Relaxed structures: ZnAt2

In ZnAt2, every At atom was replaced by Br or I. Each began in the structure of ZnAt2, and the atoms and the lattice relaxed within its symmetry.

ZnAt2 (P-3m1), relaxed in LDA (VASP):
{"group": "P-3m1", "cell": {"a": 4.085, "c": 6.731}, "sites": [["At", "2d", "1/3", "2/3", 0.7526], ["Zn", "1a", 0, 0, 0]]}

ZnAt2 (P-3m1), relaxed in BEEF-vdW (VASP):
{"group": "P-3m1", "cell": {"a": 4.278, "c": 7.488}, "sites": [["At", "2d", "1/3", "2/3", 0.7707], ["Zn", "1a", 0, 0, 0]]}

ZnAt2 (P-3m1), relaxed in r2SCAN+rVV10 (our DFT code):
{"group": "P-3m1", "cell": {"a": 4.158, "c": 6.948}, "sites": [["At", "2d", "1/3", "2/3", 0.7573], ["Zn", "1a", 0, 0, 0]]}

ZnBr2 (P-3m1), relaxed in HSE06+D3 (VASP):
{"group": "P-3m1", "cell": {"a": 3.756, "c": 6.37}, "sites": [["Br", "2d", "1/3", "2/3", 0.7692], ["Zn", "1a", 0, 0, 0]]}

ZnBr2 (P-3m1), relaxed in rVV10 (our DFT code):
{"group": "P-3m1", "cell": {"a": 3.804, "c": 6.161}, "sites": [["Br", "2d", "1/3", "2/3", 0.7559], ["Zn", "1a", 0, 0, 0]]}

ZnBr2 (P-3m1), relaxed in r2SCAN+D3(BJ) (our DFT code):
{"group": "P-3m1", "cell": {"a": 3.732, "c": 6.229}, "sites": [["Br", "2d", "1/3", "2/3", 0.7634], ["Zn", "1a", 0, 0, 0]]}

ZnBr2 (P-3m1), relaxed in LDA (VASP):
{"group": "P-3m1", "cell": {"a": 3.67, "c": 6.034}, "sites": [["Br", "2d", "1/3", "2/3", 0.758], ["Zn", "1a", 0, 0, 0]]}

ZnI2 (P-3m1), relaxed in HSE06+D3 (VASP):
{"group": "P-3m1", "cell": {"a": 4.051, "c": 6.966}, "sites": [["I", "2d", "1/3", "2/3", 0.7682], ["Zn", "1a", 0, 0, 0]]}

ZnI2 (P-3m1), relaxed in rVV10 (our DFT code):
{"group": "P-3m1", "cell": {"a": 4.106, "c": 6.719}, "sites": [["I", "2d", "1/3", "2/3", 0.754], ["Zn", "1a", 0, 0, 0]]}

ZnI2 (P-3m1), relaxed in r2SCAN+D3(BJ) (our DFT code):
{"group": "P-3m1", "cell": {"a": 4.038, "c": 6.804}, "sites": [["I", "2d", "1/3", "2/3", 0.7621], ["Zn", "1a", 0, 0, 0]]}

ZnI2 (P-3m1), relaxed in LDA (VASP):
{"group": "P-3m1", "cell": {"a": 3.959, "c": 6.572}, "sites": [["I", "2d", "1/3", "2/3", 0.7566], ["Zn", "1a", 0, 0, 0]]}

ZnI2 (P-3m1), relaxed in BEEF-vdW (VASP):
{"group": "P-3m1", "cell": {"a": 4.146, "c": 7.246}, "sites": [["I", "2d", "1/3", "2/3", 0.7726], ["Zn", "1a", 0, 0, 0]]}

ZnI2 (P-3m1), relaxed in r2SCAN+rVV10 (our DFT code):
{"group": "P-3m1", "cell": {"a": 4.034, "c": 6.778}, "sites": [["I", "2d", "1/3", "2/3", 0.7611], ["Zn", "1a", 0, 0, 0]]}

ZnI2 (P-3m1), held on the lattice of ZnAt2, relaxed in HSE06+D3 (VASP):
{"group": "P-3m1", "cell": {"a": 4.166, "c": 7.104}, "sites": [["I", "2d", "1/3", "2/3", 0.777], ["Zn", "1a", 0, 0, 0]]}

ZnI2 (P-3m1), held on the lattice of ZnAt2, relaxed in rVV10 (our DFT code):
{"group": "P-3m1", "cell": {"a": 4.235, "c": 6.89}, "sites": [["I", "2d", "1/3", "2/3", 0.7636], ["Zn", "1a", 0, 0, 0]]}

ZnI2 (P-3m1), held on the lattice of ZnAt2, relaxed in r2SCAN+D3(BJ) (our DFT code):
{"group": "P-3m1", "cell": {"a": 4.163, "c": 6.977}, "sites": [["I", "2d", "1/3", "2/3", 0.7722], ["Zn", "1a", 0, 0, 0]]}

ZnI2 (P-3m1), held on the lattice of ZnAt2, relaxed in LDA (VASP):
{"group": "P-3m1", "cell": {"a": 4.085, "c": 6.731}, "sites": [["I", "2d", "1/3", "2/3", 0.7672], ["Zn", "1a", 0, 0, 0]]}

ZnI2 (P-3m1), held on the lattice of ZnAt2, relaxed in BEEF-vdW (VASP):
{"group": "P-3m1", "cell": {"a": 4.278, "c": 7.488}, "sites": [["I", "2d", "1/3", "2/3", 0.7837], ["Zn", "1a", 0, 0, 0]]}

ZnI2 (P-3m1), held on the lattice of ZnAt2, relaxed in r2SCAN+rVV10 (our DFT code):
{"group": "P-3m1", "cell": {"a": 4.158, "c": 6.947}, "sites": [["I", "2d", "1/3", "2/3", 0.7711], ["Zn", "1a", 0, 0, 0]]}
